Relaxed structures from a DFT study of a free-standing (110) film of 6 cation layers cut from polar orthorhombic (Pca21) ZrO2; polar axis c, bare

They can include metastable forms, forms that only their symmetry keeps from distorting, and reference structures, such as a clean host or a free molecule. Many lattices were held, and may come from another functional. Learned potentials proposed many of the starting structures, and made any amorphous part.

A film (24 O and 12 Zr atoms), relaxed in r2SCAN+rVV10:
36
Lattice="5.0847 0 0 0 7.3097 0 0 0 23.5" pbc="T T F"
O 2.921 0.867 7.044
O 0.065 5.271 7.021
O 2.517 5.382 7.206
O 0.421 1.761 7.55
Zr 1.257 3.677 7.456
Zr 1.348 7.054 7.49
O 3.076 3.278 8.339
Zr 3.793 1.426 8.79
Zr 3.824 5.256 8.768
O 0.002 6.954 9.118
O 0.527 4.068 9.232
O 2.526 7.011 9.239
O 0.01 1.79 10.615
O 2.545 1.894 10.72
O 3.1 4.66 10.651
Zr 1.252 0.07 10.944
Zr 1.291 3.559 11.108
O 0.559 5.539 11.506
O 3.104 7.066 11.989
Zr 3.833 1.737 12.389
Zr 3.794 5.225 12.554
O 0.559 0.635 12.847
O 0.003 3.402 12.777
O 2.552 3.506 12.883
O 3.069 1.226 14.265
O 5.068 5.596 14.258
O 2.544 5.652 14.379
Zr 1.282 0.042 14.729
Zr 1.249 3.871 14.708
O 0.532 2.018 15.157
O 2.967 3.535 15.944
Zr 3.799 1.618 16.041
Zr 3.889 5.553 16.008
O 5.059 7.224 16.291
O 2.608 0.025 16.479
O 0.382 4.432 16.453
